Relaxed surfaces of RhBa (P63/mmc)

Miller indices refer to the conventional cell with roughly a = 5.3 Å, c = 4.8 Å. A slab's termination, or an adsorbate's site, needn't be the most stable one. Unless it was free, the lattice is the bulk crystal's, which may come from another functional.

A (10-10) slab with Ba2 beyond the crystal's formula (Ba6Rh4), relaxed in r2SCAN:
10
Lattice="4.9069 0 0 0 5.3125 0 0 0 26.535" pbc="T T F"
Ba 3.68 0 7.998
Ba 1.227 2.656 9.63
Rh 2.455 0 10.92
Rh 4.905 0 10.92
Ba 3.68 2.656 12.547
Ba 1.227 0 13.988
Rh 0.002 2.656 15.615
Rh 2.452 2.656 15.615
Ba 3.68 0 16.905
Ba 1.227 2.656 18.538

A (10-10) slab with Ba2 beyond the crystal's formula (Ba14Rh12), relaxed in r2SCAN:
26
Lattice="5.3125 0 0 0 9.8137 0 0 0 31.1357" pbc="T T F"
Ba 0 1.219 8.088
Ba 2.656 4.035 9.48
Ba 2.656 8.23 9.519
Rh 0 0.038 10.847
Rh 0 2.499 10.808
Rh 0 4.947 10.954
Rh 0 7.405 11.018
Ba 2.656 1.231 12.368
Ba 2.656 6.15 12.7
Ba 0 3.647 13.993
Ba 0 8.643 14.056
Rh 2.656 2.448 15.444
Rh 2.656 0 15.568
Rh 2.656 4.907 15.568
Rh 2.656 7.366 15.692
Ba 0 1.171 17.079
Ba 0 6.166 17.143
Ba 2.656 3.664 18.436
Ba 2.656 8.583 18.767
Rh 0 2.408 20.117
Rh 0 4.867 20.182
Rh 0 7.315 20.327
Rh 0 9.776 20.289
Ba 2.656 1.584 21.617
Ba 2.656 5.779 21.656
Ba 0 8.595 23.048

A (10-10) slab with Ba4 beyond the crystal's formula (Ba14Rh10), relaxed in r2SCAN:
24
Lattice="4.9069 0 0 0 10.6249 0 0 0 31.1357" pbc="T T F"
Ba 3.476 1.273 8.635
Ba 1.02 8.531 9.32
Ba 1.023 4.354 9.927
Rh 1.022 0.295 10.7
Rh 3.475 10.206 10.861
Rh 3.478 4.752 11.358
Ba 3.475 2.125 12.575
Ba 3.472 7.519 12.578
Ba 1.021 4.828 14.004
Ba 1.022 10.184 14
Rh 2.25 7.497 15.529
Rh 4.703 7.497 15.528
Rh 2.248 2.185 15.607
Rh 4.702 2.185 15.607
Ba 3.476 4.872 17.136
Ba 3.477 10.14 17.131
Ba 1.026 2.207 18.558
Ba 1.023 7.437 18.561
Rh 1.02 10.064 19.778
Rh 1.023 4.894 20.275
Rh 3.476 5.607 20.436
Ba 3.475 9.667 21.208
Ba 3.478 3.219 21.816
Ba 1.022 6.586 22.501
